Relaxed structures from a DFT study of an O vacancy holding one H in amorphous In-Ga-Zn oxide (In:Ga:Zn = 5:1:6)

They can include metastable forms and reference structures, such as a clean host or a free molecule. Learned potentials proposed many of the starting structures, and made any amorphous part.

A periodic cell (Ga6HIn30O89Zn36, net moment 1 μB), relaxed in HSE06:
162
Lattice="12.7773 0 0 0 12.7773 0 0 0 12.7773" pbc="T T T"
In 1.946 4.652 0.002
O 12.506 4.024 0.085
O 1.054 6.539 0.062
Zn 5.049 8.701 0.064
O 11.802 8.367 0.154
O 7.651 0.139 0.266
Zn 4.263 12.033 0.344
In 1.134 8.562 0.486
O 9.536 9.732 0.619
Zn 9.113 11.601 0.637
O 4.241 4.113 0.714
In 8.395 5.15 0.812
O 7.895 7.102 0.899
Zn 5.095 2.393 1.046
O 2.591 12.605 1.295
O 10.264 1.717 1.368
Zn 11.729 12.77 1.431
O 10.523 5.454 1.514
O 6.865 2.368 1.642
In 2.041 1.893 1.709
O 12.542 10.895 1.736
In 11.452 3.33 1.756
O 5.546 8.78 1.938
In 11.095 9.426 2.041
O 5.394 11.989 1.998
Zn 6.843 0.474 2.061
O 1.992 4.183 2.095
O 0.046 1.612 2.187
O 10.024 12.018 2.329
Ga 3.789 4.709 2.45
O 4.475 6.37 2.383
O 1.892 8.843 2.375
In 6.46 6.947 2.457
O 3.897 1.891 2.699
O 7.45 4.999 2.66
Zn 3.739 8.249 2.667
O 12.205 7.526 2.833
Zn 5.938 10.352 3.035
Zn 1.139 10.627 3.059
Zn 9.685 1.155 3.223
Ga 11.169 6.06 3.181
Zn 7.388 3.096 3.311
In 3.695 12.405 3.27
O 11.903 4.341 3.559
O 7.9 0.419 3.688
O 4.067 10.347 3.744
O 9.301 3.116 3.9
Zn 1.093 4.199 3.855
Zn 9.007 11.351 3.898
O 10.307 9.568 4.032
O 1.608 12.308 4.05
Zn 0.222 0.972 4.06
O 3.942 4.224 4.2
O 7.46 10.146 4.213
O 7.252 7.172 4.33
In 1.031 7.727 4.29
Zn 8.332 5.373 4.404
Zn 8.735 8.428 4.404
O 9.952 6.461 4.459
O 3.203 7.633 4.519
O 1.347 2.458 4.605
Ga 4.511 2.461 4.603
O 4.814 0.55 4.8
O 11.177 1.092 4.784
O 6.344 2.751 4.933
O 0.666 9.802 4.854
O 1.454 5.686 5.02
In 10.753 3.161 5.317
In 3.829 9.343 5.538
In 7.081 0.693 5.57
In 3.505 5.782 5.648
In 11.525 9.425 5.784
O 12.357 7.509 5.891
O 8.938 11.877 5.855
In 1.289 11.545 6.072
Ga 1.973 2.305 6.297
O 8.107 5.096 6.344
Zn 10.754 6.418 6.264
O 3.779 2.498 6.373
O 8.541 8.436 6.409
In 7.45 10.305 6.422
O 5.406 5.703 6.45
In 6.91 7.062 6.461
O 3.2 11.039 6.459
Zn 4.287 12.595 6.506
O 11.453 4.572 6.605
In 10.556 0.003 6.69
Zn 6.787 3.662 6.701
Zn 0.496 5.404 6.689
O 5.609 8.853 6.651
O 12.071 11.328 6.792
O 6.225 11.949 6.795
O 1.431 0.682 6.973
O 2.76 8.173 7.09
O 7.611 1.878 7.181
O 10.554 2.041 7.295
O 1.027 3.473 7.362
H 10.79 9.285 7.524
O 3.069 5.216 7.66
Zn 8.816 5.367 8.156
O 10.326 6.657 8.168
Zn 4.469 2.357 8.285
In 12.153 2.73 8.334
Zn 4.875 5.33 8.333
Ga 1.366 8.048 8.293
O 4.238 0.415 8.386
In 4.368 8.523 8.377
O 0.652 6.336 8.485
O 7.993 10.143 8.463
O 5.856 3.676 8.622
O 7.571 6.889 8.649
In 9.115 8.358 8.566
Zn 12.567 10.382 8.656
Zn 5.667 11.902 8.68
In 8.835 1.832 8.807
O 1.538 11.112 8.847
O 9.847 12.751 8.839
In 2.082 0.376 8.983
In 1.957 4.36 9.163
O 8.863 3.873 9.339
O 4.651 10.309 9.327
Zn 11.77 6.046 9.38
O 2.866 2.419 9.522
O 4.853 6.885 9.504
O 0.114 1.164 9.592
O 2.467 8.422 9.788
O 12.699 3.978 9.895
In 8.916 11.155 9.973
O 11.406 10.695 10.139
Zn 7.013 3.781 10.275
Zn 6.623 6.932 10.385
O 6.796 11.901 10.362
In 2.786 10.462 10.503
In 11.406 12.754 10.532
O 9.29 9.051 10.636
O 7.583 1.853 10.698
Zn 10.127 4.128 10.847
Zn 3.208 6.942 10.761
Zn 5.923 10.194 10.817
O 10.67 2.133 10.882
O 2.769 5.068 10.928
O 10.797 5.934 11.003
O 2.569 12.576 11.021
Zn 3.313 1.624 11.275
Ga 6.598 0.526 11.549
In 0.005 2.401 11.482
O 6.637 5.251 11.47
O 6.602 8.567 11.514
Zn 10.951 9.456 11.595
O 9.66 12.297 11.618
O 1.442 10.15 12.068
O 4.41 10.432 12.09
O 4.965 1.071 12.241
O 12.502 0.372 12.35
In 9.132 1.659 12.377
O 1.96 2.493 12.436
O 9.077 3.731 12.424
Zn 4.992 5.523 12.392
Zn 8.324 8.526 12.424
O 4.007 7.155 12.477
Zn 1.315 12.01 12.61
In 11.8 6.188 12.752

A periodic cell (Ga6HIn30O89Zn36, charge -1), relaxed in r2SCAN:
162
Lattice="12.7773 0 0 0 12.7773 0 0 0 12.7773" pbc="T T T"
In 1.895 4.68 0.013
In 11.761 6.231 0.003
O 12.446 4.033 0.118
O 1.034 6.584 0.058
Zn 5.043 8.749 0.06
O 11.78 8.42 0.171
O 7.629 0.074 0.259
Zn 4.247 12.064 0.339
In 1.099 8.621 0.518
O 9.505 9.721 0.593
Zn 9.092 11.579 0.625
O 4.28 4.114 0.712
In 8.29 5.147 0.689
O 7.875 7.126 0.869
Zn 5.119 2.399 1.067
O 10.306 1.511 1.324
O 2.589 12.635 1.314
Zn 11.787 0.005 1.399
O 10.457 5.534 1.529
O 6.929 2.359 1.568
In 2.018 1.933 1.739
In 11.185 3.363 1.725
O 12.601 10.923 1.74
O 5.553 8.822 1.928
Zn 6.844 0.465 2.046
O 5.379 11.998 2.008
O 2.011 4.215 2.103
In 11.041 9.548 2.071
O 0.019 1.624 2.2
O 4.471 6.401 2.318
O 10.042 11.831 2.344
Ga 3.812 4.727 2.441
In 6.461 6.976 2.435
O 1.909 8.861 2.402
O 7.436 4.995 2.624
O 3.922 1.91 2.7
Zn 3.754 8.279 2.669
O 12.22 7.555 2.822
Zn 5.93 10.374 3.057
Zn 1.139 10.621 3.126
Zn 9.747 1.009 3.199
Zn 7.477 3.078 3.244
Ga 11.157 6.11 3.175
In 3.675 12.407 3.288
O 11.878 4.372 3.529
O 9.442 3.045 3.643
O 7.92 0.393 3.657
Zn 1.04 4.206 3.822
O 4.061 10.338 3.768
Zn 8.983 11.297 3.936
Zn 0.237 0.946 4.054
O 10.299 9.545 4.093
O 1.612 12.291 4.11
O 4.02 4.247 4.185
O 7.431 10.113 4.237
O 7.209 7.165 4.338
In 1.05 7.693 4.279
Zn 8.27 5.404 4.369
O 9.909 6.47 4.45
Zn 8.741 8.39 4.431
O 3.251 7.59 4.506
O 1.359 2.466 4.57
Ga 4.562 2.474 4.575
O 4.838 0.559 4.805
O 11.178 1.045 4.761
O 6.418 2.745 4.866
O 0.71 9.755 4.904
O 1.476 5.654 5.013
In 10.768 3.15 5.226
In 7.104 0.676 5.571
In 3.772 9.32 5.569
In 3.531 5.753 5.671
O 12.329 7.405 5.86
In 11.561 9.375 5.853
O 8.878 11.892 5.87
In 1.282 11.534 6.191
Ga 1.997 2.349 6.271
O 8.188 5.056 6.311
Zn 10.688 6.357 6.253
O 3.816 2.546 6.353
O 8.485 8.391 6.419
In 7.39 10.267 6.447
O 5.487 5.534 6.461
In 6.88 7.024 6.489
O 3.222 11.046 6.506
Zn 4.275 12.624 6.508
O 11.452 4.526 6.585
Zn 6.763 3.697 6.655
Zn 0.46 5.491 6.669
O 5.574 8.793 6.675
In 10.557 12.752 6.685
O 12.052 11.307 6.784
O 6.199 11.944 6.799
O 1.452 0.732 6.963
O 2.711 8.131 7.093
O 7.558 1.912 7.197
O 10.513 2.039 7.253
O 1.052 3.522 7.341
H 10.588 9.276 7.439
O 3.135 5.221 7.678
Zn 8.828 5.325 8.162
O 10.341 6.607 8.163
Zn 4.475 2.397 8.289
In 12.126 2.799 8.265
Ga 1.238 8.144 8.303
O 4.242 0.462 8.384
Zn 4.908 5.319 8.386
In 4.305 8.491 8.412
O 0.683 6.308 8.5
O 7.926 10.1 8.494
In 9.136 8.336 8.554
O 5.873 3.674 8.695
O 7.586 6.832 8.675
Zn 5.651 11.928 8.676
In 8.843 1.845 8.804
Zn 12.699 10.117 8.766
O 9.828 12.737 8.821
O 1.526 11.226 8.871
In 2.079 0.46 9.005
In 1.926 4.434 9.154
O 4.662 10.323 9.303
O 8.864 3.882 9.402
Zn 11.793 6.046 9.407
O 2.873 2.483 9.536
O 0.104 1.233 9.561
O 4.886 6.855 9.555
O 2.518 8.444 9.787
O 12.634 4.017 9.891
In 8.914 11.138 9.961
O 11.422 10.671 10.107
Zn 7.008 3.78 10.301
O 6.793 11.925 10.341
Zn 6.653 6.93 10.409
In 2.801 10.509 10.483
In 11.444 12.729 10.467
O 9.302 9.026 10.627
O 7.584 1.873 10.751
O 10.637 2.11 10.826
Zn 3.179 6.964 10.785
Zn 5.944 10.191 10.774
Zn 10.181 4.114 10.883
O 2.752 5.095 10.947
O 10.758 5.96 11.011
O 2.61 12.628 11.058
Zn 3.32 1.693 11.293
In 12.754 2.423 11.483
O 6.599 8.57 11.501
Ga 6.573 0.522 11.556
O 6.747 5.224 11.599
Zn 10.967 9.464 11.575
O 9.687 12.272 11.607
O 1.455 10.188 12.063
O 4.444 10.473 12.078
O 12.524 0.374 12.303
O 4.959 1.099 12.259
In 9.142 1.597 12.35
O 1.944 2.525 12.445
Zn 5.02 5.563 12.446
Zn 8.329 8.528 12.392
O 4.04 7.18 12.47
O 9.35 3.68 12.627
Zn 1.343 12.045 12.609

A periodic cell (Ga6HIn30O89Zn36, charge -1), relaxed in HSE06:
162
Lattice="12.7773 0 0 0 12.7773 0 0 0 12.7773" pbc="T T T"
In 1.942 4.659 0.011
O 12.503 4.024 0.088
O 1.052 6.548 0.072
O 11.794 8.372 0.147
Zn 5.048 8.713 0.061
O 7.666 0.138 0.26
Zn 4.251 12.055 0.331
In 1.121 8.577 0.495
O 9.53 9.732 0.623
Zn 9.125 11.604 0.629
O 4.243 4.119 0.724
In 8.367 5.143 0.767
O 7.9 7.104 0.888
Zn 5.095 2.401 1.058
O 2.592 12.613 1.323
O 10.264 1.712 1.361
Zn 11.743 12.76 1.437
O 10.512 5.46 1.496
O 6.871 2.363 1.633
In 2.038 1.902 1.733
In 11.434 3.337 1.751
O 12.55 10.882 1.754
O 5.543 8.787 1.937
Zn 6.839 0.467 2.049
O 5.382 11.988 1.998
O 1.991 4.193 2.105
In 11.085 9.428 2.05
O 0.041 1.613 2.195
O 10.033 12.011 2.326
O 4.476 6.373 2.375
In 6.46 6.95 2.439
O 1.893 8.841 2.379
Ga 3.789 4.714 2.465
O 7.438 4.994 2.629
O 3.901 1.906 2.705
Zn 3.739 8.252 2.677
O 12.202 7.525 2.81
Zn 5.924 10.352 3.045
Zn 1.13 10.617 3.098
Zn 9.686 1.151 3.214
Ga 11.156 6.069 3.163
Zn 7.388 3.092 3.301
In 3.683 12.39 3.282
O 11.895 4.354 3.546
O 7.9 0.421 3.672
O 4.061 10.336 3.771
O 9.296 3.128 3.885
Zn 1.079 4.2 3.861
Zn 9.012 11.343 3.904
O 10.304 9.569 4.035
Zn 0.216 0.963 4.072
O 1.599 12.302 4.082
O 3.943 4.23 4.215
O 7.453 10.149 4.21
O 7.235 7.168 4.315
In 1.022 7.711 4.285
Zn 8.312 5.373 4.382
O 9.92 6.477 4.419
Zn 8.733 8.423 4.404
O 3.198 7.616 4.511
O 1.349 2.455 4.599
Ga 4.51 2.46 4.602
O 4.811 0.544 4.795
O 11.159 1.105 4.764
O 6.346 2.744 4.928
O 0.702 9.77 4.876
O 1.447 5.678 5.03
In 10.736 3.157 5.319
In 7.094 0.685 5.567
In 3.77 9.325 5.568
In 3.489 5.79 5.684
O 12.318 7.475 5.844
In 11.548 9.427 5.817
O 8.898 11.903 5.852
In 1.27 11.548 6.135
Zn 10.708 6.419 6.231
Ga 1.966 2.318 6.3
O 8.119 5.098 6.331
O 3.778 2.471 6.368
O 5.417 5.669 6.445
O 8.476 8.425 6.397
In 7.409 10.298 6.416
In 6.878 7.06 6.452
O 3.188 11.045 6.485
Zn 4.273 12.61 6.512
O 11.416 4.588 6.58
Zn 6.8 3.663 6.691
Zn 0.449 5.431 6.683
O 5.575 8.844 6.657
O 12.05 11.352 6.707
In 10.548 12.765 6.684
O 6.211 11.959 6.792
O 1.426 0.707 6.998
O 2.745 8.101 7.095
O 7.648 1.888 7.163
O 10.576 2.031 7.297
O 1.006 3.488 7.349
H 10.582 9.332 7.396
O 3.126 5.12 7.662
Zn 8.825 5.374 8.149
O 10.325 6.678 8.147
Zn 4.456 2.391 8.286
In 12.178 2.696 8.348
Zn 4.907 5.32 8.345
Ga 1.264 8.124 8.292
O 4.255 0.44 8.396
In 4.325 8.502 8.397
O 0.699 6.286 8.489
In 9.106 8.377 8.537
O 7.96 10.153 8.461
O 5.889 3.664 8.63
O 7.581 6.882 8.656
Zn 5.667 11.905 8.678
In 8.858 1.837 8.803
Zn 12.725 10.092 8.814
O 9.85 12.745 8.835
O 1.552 11.193 8.92
In 2.111 0.404 9.014
In 1.929 4.406 9.163
O 8.885 3.879 9.336
Zn 11.787 6.118 9.35
O 4.675 10.307 9.316
O 2.866 2.447 9.536
O 4.876 6.861 9.514
O 0.137 1.158 9.62
O 2.533 8.432 9.782
O 12.696 3.947 9.916
In 8.917 11.159 9.961
O 11.445 10.673 10.137
Zn 7.043 3.784 10.279
Zn 6.637 6.931 10.39
O 6.805 11.911 10.364
In 2.812 10.474 10.506
In 11.444 12.713 10.511
O 9.285 9.062 10.622
O 7.602 1.855 10.697
Zn 10.181 4.127 10.825
Zn 3.21 6.948 10.767
Zn 5.939 10.19 10.801
O 10.679 2.117 10.859
O 2.768 5.074 10.942
O 10.824 5.948 10.977
O 2.625 12.597 11.083
Zn 3.327 1.661 11.29
In 0.012 2.389 11.493
O 6.669 5.241 11.505
O 6.607 8.566 11.514
Ga 6.607 0.533 11.55
Zn 10.954 9.455 11.58
O 9.682 12.289 11.608
O 1.463 10.158 12.078
O 4.435 10.444 12.09
O 4.984 1.094 12.248
O 12.508 0.362 12.355
In 9.159 1.651 12.354
O 9.126 3.732 12.411
Zn 4.998 5.522 12.397
Zn 8.329 8.534 12.419
O 1.963 2.5 12.459
O 4.027 7.154 12.479
Zn 1.338 12.021 12.611
In 11.798 6.194 12.745

A periodic cell (Ga6In30O90Zn36), relaxed in r2SCAN:
162
Lattice="12.7773 0 0 0 12.7773 0 0 0 12.7773" pbc="T T T"
In 11.779 6.215 0.029
O 12.471 4.021 0.118
O 1.05 6.518 0.076
Zn 5.026 8.813 0.071
O 11.858 8.407 0.16
O 7.602 0.068 0.296
In 1.223 8.544 0.413
Zn 4.256 12.065 0.364
O 4.21 4.093 0.637
O 9.593 9.755 0.613
In 8.3 5.188 0.735
Zn 9.113 11.609 0.674
Zn 5.123 2.418 1.012
O 7.984 7.182 0.969
O 2.583 12.62 1.313
Zn 11.775 0.003 1.447
O 10.276 1.605 1.37
O 6.923 2.376 1.556
O 10.499 5.468 1.563
In 2.032 1.92 1.738
In 11.313 3.35 1.77
O 12.635 10.925 1.774
O 5.593 8.819 1.933
O 5.386 11.996 2.025
Zn 6.83 0.484 2.071
O 2.021 4.205 2.102
O 4.609 6.316 2.055
In 11.144 9.475 2.077
O 0.029 1.624 2.222
O 1.964 8.794 2.336
Ga 3.837 4.685 2.408
O 10.069 11.912 2.374
In 6.543 7.018 2.506
Zn 3.806 8.198 2.557
O 3.947 1.915 2.688
O 7.427 5.013 2.651
O 12.253 7.511 2.763
Zn 5.968 10.381 3.076
Zn 1.215 10.579 3.102
Zn 9.715 1.072 3.228
Zn 7.426 3.088 3.248
Ga 11.191 6.089 3.216
In 3.68 12.416 3.293
O 11.903 4.349 3.605
O 7.907 0.397 3.676
O 4.082 10.347 3.732
O 9.359 3.094 3.76
Zn 1.078 4.154 3.828
Zn 9.044 11.302 3.944
Zn 0.251 0.922 4.08
O 4.106 4.278 4.15
In 1.152 7.592 4.147
O 10.425 9.542 4.143
O 1.62 12.251 4.131
O 7.505 10.088 4.234
Zn 8.31 5.349 4.38
O 9.903 6.468 4.439
O 7.274 7.183 4.408
O 3.383 7.494 4.389
O 1.453 2.411 4.531
Zn 8.854 8.381 4.476
Ga 4.556 2.477 4.579
O 4.809 0.558 4.837
O 11.19 1.082 4.777
O 6.405 2.741 4.879
O 0.921 9.649 4.885
O 1.56 5.608 4.995
In 10.723 3.16 5.284
In 3.816 9.256 5.464
In 7.09 0.687 5.585
O 12.317 7.224 5.636
In 3.588 5.706 5.697
In 11.816 9.262 5.818
O 8.886 11.903 5.872
In 1.344 11.48 6.209
Ga 2.02 2.321 6.26
O 8.219 5.075 6.341
Zn 10.631 6.371 6.277
O 3.824 2.623 6.355
O 5.537 5.525 6.513
In 6.954 7.024 6.517
O 8.674 8.41 6.502
In 7.469 10.265 6.452
O 3.281 10.925 6.522
Zn 4.298 12.529 6.507
Zn 0.414 5.43 6.567
O 5.643 8.783 6.644
In 10.553 0 6.674
Zn 6.738 3.729 6.657
O 11.402 4.533 6.654
O 12.01 11.276 6.708
O 6.234 11.917 6.814
O 1.478 0.693 6.93
O 2.789 8.019 6.972
O 7.483 1.933 7.222
O 10.465 2.048 7.268
O 1.028 3.481 7.299
O 3.155 5.228 7.701
O 12.574 8.875 7.834
Ga 1.338 7.934 8.142
Zn 8.829 5.303 8.197
O 10.316 6.655 8.194
Zn 4.5 2.394 8.291
In 12.093 2.803 8.267
In 4.321 8.534 8.336
O 4.236 0.452 8.352
Zn 4.916 5.332 8.444
O 0.662 6.22 8.427
O 8.014 10.093 8.507
O 7.528 6.79 8.724
In 9.043 8.264 8.722
Zn 12.536 10.539 8.747
O 1.54 11.21 8.74
Zn 5.657 11.947 8.687
In 8.768 1.855 8.823
O 5.852 3.69 8.795
O 9.8 12.769 8.836
In 2.059 0.472 8.979
In 1.916 4.391 9.116
O 4.651 10.318 9.305
O 8.832 3.883 9.44
Zn 11.794 6.042 9.395
O 0.07 1.211 9.543
O 2.864 2.459 9.522
O 4.844 6.936 9.546
O 2.395 8.448 9.642
O 12.632 4 9.885
In 8.926 11.163 10.004
O 11.316 10.75 10.18
O 6.792 11.914 10.341
Zn 6.978 3.824 10.42
In 2.777 10.509 10.43
In 11.362 0.046 10.545
Zn 6.571 6.92 10.482
Zn 3.141 6.984 10.706
O 9.296 9.03 10.701
O 7.55 1.879 10.777
Zn 5.934 10.189 10.784
O 10.638 2.138 10.901
Zn 10.184 4.136 10.884
O 2.695 5.13 10.886
O 10.793 5.973 11.015
O 2.55 12.607 11.005
Zn 3.314 1.657 11.275
In 12.763 2.426 11.485
Ga 6.573 0.503 11.572
O 6.602 8.585 11.552
Zn 10.97 9.488 11.646
O 6.646 5.309 11.705
O 9.625 12.332 11.654
O 1.441 10.171 12.003
O 4.423 10.508 12.058
O 12.513 0.375 12.348
O 4.942 1.073 12.251
In 9.081 1.659 12.417
O 1.947 2.489 12.434
O 3.868 7.353 12.435
O 9.208 3.739 12.525
Zn 8.339 8.562 12.46
Zn 1.323 12.019 12.612
Zn 4.956 5.763 12.681
In 1.942 4.639 12.755

A periodic cell (Ga6HIn30O89Zn36, charge +1), relaxed in r2SCAN:
162
Lattice="12.7773 0 0 0 12.7773 0 0 0 12.7773" pbc="T T T"
In 1.898 4.724 0.072
In 11.715 6.197 0.05
Zn 5.072 8.687 0.051
O 11.623 8.446 0.173
O 7.589 0.235 0.252
O 12.46 4.079 0.294
Zn 4.246 12.023 0.355
In 0.997 8.596 0.457
Zn 8.909 11.641 0.579
In 8.316 5.137 0.694
O 4.261 4.104 0.808
O 7.826 7.089 0.794
O 9.04 9.803 0.822
Zn 5.091 2.379 1.106
O 10.27 1.649 1.315
O 2.585 12.637 1.298
Zn 11.711 0.104 1.417
O 10.445 5.481 1.606
O 12.57 11.054 1.563
O 6.881 2.38 1.677
In 10.899 9.777 1.743
In 2.014 1.949 1.806
In 11.243 3.378 1.904
O 5.533 8.82 1.919
O 5.416 12.054 2.006
Zn 6.891 0.503 2.108
O 2.015 9.127 2.124
O 12.776 1.666 2.23
O 1.964 4.269 2.166
O 10.007 11.978 2.269
O 4.479 6.426 2.435
In 6.469 6.994 2.411
Ga 3.765 4.785 2.489
Zn 3.66 8.246 2.531
O 7.465 5.036 2.622
O 3.884 1.93 2.784
O 12.545 7.241 2.839
Zn 1.175 10.725 2.905
Zn 5.968 10.38 2.987
Zn 9.697 1.078 3.233
Ga 11.223 6.083 3.228
Zn 7.404 3.182 3.305
In 3.708 12.459 3.283
O 9.365 3.046 3.748
O 11.872 4.328 3.703
O 10.265 9.442 3.703
O 7.929 0.314 3.807
O 4.14 10.429 3.754
Zn 8.992 11.25 3.803
Zn 1.078 4.311 3.941
O 1.624 12.367 4.016
Zn 0.218 1.013 4.095
O 7.46 10.108 4.199
O 3.795 4.331 4.258
Zn 8.35 5.433 4.342
O 7.214 7.175 4.331
Zn 8.76 8.36 4.314
O 9.949 6.538 4.438
O 3.049 7.66 4.398
In 0.898 7.777 4.501
O 1.33 2.519 4.662
Ga 4.387 2.584 4.655
O 0.595 9.925 4.662
O 11.158 1.069 4.812
O 4.69 0.641 4.942
O 6.25 2.856 4.858
In 10.694 3.192 5.34
O 1.318 5.719 5.312
In 3.966 9.25 5.422
In 6.823 0.824 5.505
In 11.343 9.805 5.48
In 3.426 5.892 5.713
O 9.594 11.202 5.785
O 12.12 7.96 6.01
In 1.388 11.456 5.991
O 8.092 5.082 6.273
Zn 10.705 6.686 6.281
Ga 1.968 2.31 6.352
O 8.658 8.372 6.411
In 7.561 10.245 6.363
O 3.743 2.775 6.467
O 5.335 5.641 6.508
In 6.926 6.986 6.452
O 3.266 10.829 6.491
O 11.139 4.731 6.625
O 5.717 8.817 6.611
Zn 4.215 12.469 6.561
In 10.605 0 6.715
Zn 6.666 3.761 6.667
O 6.367 11.924 6.724
Zn 0.234 5.144 6.823
O 12.175 11.32 6.828
O 1.843 0.558 6.88
O 3.004 7.898 6.975
O 7.523 1.96 7.089
O 10.537 2.069 7.294
O 0.907 3.342 7.482
Zn 9.023 5.3 8.01
O 2.939 5.448 7.985
O 10.285 6.829 8.216
Zn 4.528 2.304 8.294
Ga 1.986 7.121 8.302
O 4.38 0.377 8.378
Zn 4.873 5.346 8.423
In 4.494 8.574 8.36
O 0.472 6.153 8.511
O 7.904 10.127 8.479
In 12.075 2.527 8.591
O 5.829 3.694 8.642
O 7.505 6.715 8.633
Zn 5.827 11.864 8.622
In 8.744 1.839 8.726
In 8.88 8.287 8.677
Zn 12.649 10.87 8.721
O 9.691 12.743 8.734
O 1.704 11.002 8.759
In 2.178 0.293 8.978
O 0.011 0.659 9.184
O 8.876 3.877 9.288
In 1.942 4.176 9.332
O 4.678 10.349 9.32
O 2.918 2.309 9.549
Zn 11.728 6.775 9.54
O 4.892 6.911 9.545
O 2.537 8.263 9.674
O 11.258 10.737 9.958
In 8.942 11.135 9.975
O 0.082 3.659 10.135
H 12.329 8.226 10.111
Zn 7.034 3.812 10.227
Zn 6.63 6.869 10.437
O 6.816 11.913 10.378
In 2.782 10.38 10.492
In 11.386 12.758 10.576
O 7.552 1.887 10.665
O 9.305 9.028 10.667
O 10.722 2.114 10.752
Zn 10.172 4.157 10.758
Zn 5.918 10.23 10.84
Zn 3.272 6.935 10.852
O 2.867 5.026 11.019
O 10.804 5.917 11.017
O 2.547 12.532 11.04
Zn 11.256 9.068 11.069
Zn 3.241 1.583 11.368
O 6.576 8.56 11.445
Ga 6.538 0.57 11.52
O 6.692 5.19 11.541
O 9.627 12.345 11.622
In 12.705 2.427 11.814
O 1.272 10.126 11.899
O 4.371 10.409 12.097
O 12.53 0.394 12.328
O 4.929 1.083 12.281
In 9.111 1.671 12.319
O 9.241 3.729 12.426
Zn 4.988 5.437 12.405
Zn 8.305 8.546 12.381
O 1.965 2.536 12.534
O 4.056 7.101 12.554
O 0.977 6.599 12.679
Zn 1.296 11.926 12.664

A periodic cell (Ga6HIn30O89Zn36, charge +1), relaxed in HSE06:
162
Lattice="12.7773 0 0 0 12.7773 0 0 0 12.7773" pbc="T T T"
In 11.737 6.205 0.028
In 1.894 4.718 0.076
Zn 5.077 8.67 0.052
O 11.63 8.443 0.178
O 7.614 0.27 0.253
O 12.485 4.071 0.251
Zn 4.256 12.01 0.352
In 0.994 8.602 0.458
Zn 8.929 11.659 0.567
O 4.263 4.093 0.825
In 8.398 5.147 0.772
O 7.819 7.067 0.802
O 9.06 9.817 0.797
Zn 5.09 2.367 1.103
O 10.268 1.718 1.341
O 2.595 12.628 1.295
Zn 11.705 0.102 1.424
O 10.492 5.467 1.584
O 12.549 11.041 1.578
O 6.847 2.36 1.736
In 10.893 9.778 1.736
In 2.03 1.926 1.781
In 11.36 3.367 1.884
O 5.52 8.792 1.93
O 5.417 12.038 2.005
Zn 6.891 0.485 2.117
O 2.027 9.134 2.099
O 0.026 1.659 2.22
O 1.959 4.255 2.156
O 10.001 12.017 2.254
In 6.456 6.971 2.415
Ga 3.756 4.766 2.497
O 4.475 6.404 2.484
Zn 3.645 8.22 2.54
O 7.477 5.034 2.639
O 3.861 1.916 2.797
O 12.555 7.225 2.87
Zn 1.172 10.713 2.901
Zn 5.957 10.355 2.993
Zn 9.675 1.136 3.243
Ga 11.234 6.067 3.228
Zn 7.377 3.185 3.337
In 3.716 12.453 3.28
O 11.875 4.312 3.681
O 10.271 9.462 3.69
O 7.932 0.319 3.82
O 4.149 10.443 3.785
Zn 9.004 11.272 3.8
O 9.307 3.066 3.857
Zn 1.092 4.31 3.95
O 1.628 12.369 4.007
Zn 0.222 1.022 4.093
O 7.471 10.125 4.197
O 3.764 4.316 4.266
O 7.22 7.182 4.314
Zn 8.762 8.374 4.311
Zn 8.364 5.436 4.363
O 9.955 6.544 4.418
O 3.015 7.689 4.414
In 0.872 7.783 4.529
O 1.298 2.526 4.689
Ga 4.374 2.572 4.665
O 0.587 9.932 4.665
O 11.159 1.082 4.814
O 4.7 0.628 4.931
O 6.226 2.849 4.894
O 1.319 5.729 5.312
In 10.706 3.185 5.354
In 3.937 9.262 5.435
In 6.825 0.823 5.503
In 11.343 9.826 5.464
In 3.408 5.919 5.689
O 9.611 11.211 5.78
O 12.092 7.99 6.006
In 1.373 11.48 5.968
O 8.055 5.112 6.291
Zn 10.705 6.683 6.275
In 7.557 10.256 6.347
Ga 1.952 2.294 6.361
In 6.902 7.013 6.424
O 8.623 8.387 6.401
O 3.724 2.732 6.461
O 5.289 5.722 6.487
O 3.228 10.839 6.483
Zn 4.25 12.431 6.543
O 11.165 4.743 6.577
O 5.692 8.84 6.603
In 10.605 0.006 6.706
Zn 6.713 3.724 6.681
O 6.369 11.927 6.72
Zn 0.253 5.136 6.838
O 12.174 11.332 6.821
O 1.765 0.559 6.905
O 2.987 7.906 6.99
O 7.585 1.928 7.07
O 10.584 2.062 7.305
O 0.921 3.341 7.494
Zn 8.96 5.341 8.039
O 2.922 5.44 8.002
O 10.252 6.845 8.206
Zn 4.518 2.29 8.276
Ga 1.99 7.115 8.321
O 4.374 0.359 8.359
Zn 4.871 5.346 8.383
In 4.486 8.563 8.35
O 0.461 6.18 8.496
O 7.942 10.161 8.45
In 12.122 2.492 8.584
O 5.832 3.684 8.594
O 7.482 6.76 8.617
Zn 5.823 11.852 8.631
In 8.769 1.841 8.722
In 8.862 8.31 8.659
Zn 12.646 10.881 8.711
O 9.711 12.757 8.728
O 1.703 10.996 8.794
In 2.195 0.268 8.977
O 0.038 0.666 9.256
O 8.881 3.872 9.271
In 1.96 4.156 9.341
O 4.679 10.325 9.317
O 2.93 2.294 9.546
Zn 11.707 6.773 9.516
O 4.876 6.908 9.518
O 2.536 8.251 9.692
O 11.266 10.761 9.969
In 8.959 11.148 9.958
O 0.101 3.634 10.117
H 12.313 8.234 10.103
Zn 7.032 3.793 10.213
Zn 6.603 6.871 10.428
O 6.824 11.901 10.385
In 2.783 10.362 10.497
O 7.568 1.873 10.639
O 9.296 9.044 10.642
In 11.386 12.763 10.599
O 10.734 2.121 10.803
Zn 10.151 4.158 10.765
Zn 5.91 10.224 10.843
Zn 3.291 6.918 10.856
O 2.839 5.017 11.031
O 10.824 5.906 11.017
O 2.567 12.521 11.036
Zn 11.24 9.08 11.069
Zn 3.258 1.566 11.362
O 6.581 8.56 11.448
Ga 6.568 0.569 11.516
O 6.638 5.187 11.468
O 9.62 12.36 11.606
In 12.735 2.412 11.784
O 1.285 10.12 11.908
O 4.369 10.392 12.093
O 12.53 0.397 12.341
O 4.953 1.074 12.27
In 9.128 1.692 12.329
O 9.139 3.744 12.384
Zn 4.99 5.399 12.396
Zn 8.299 8.544 12.387
O 1.977 2.525 12.53
O 4.076 7.075 12.559
Zn 1.307 11.931 12.645
O 0.985 6.6 12.721
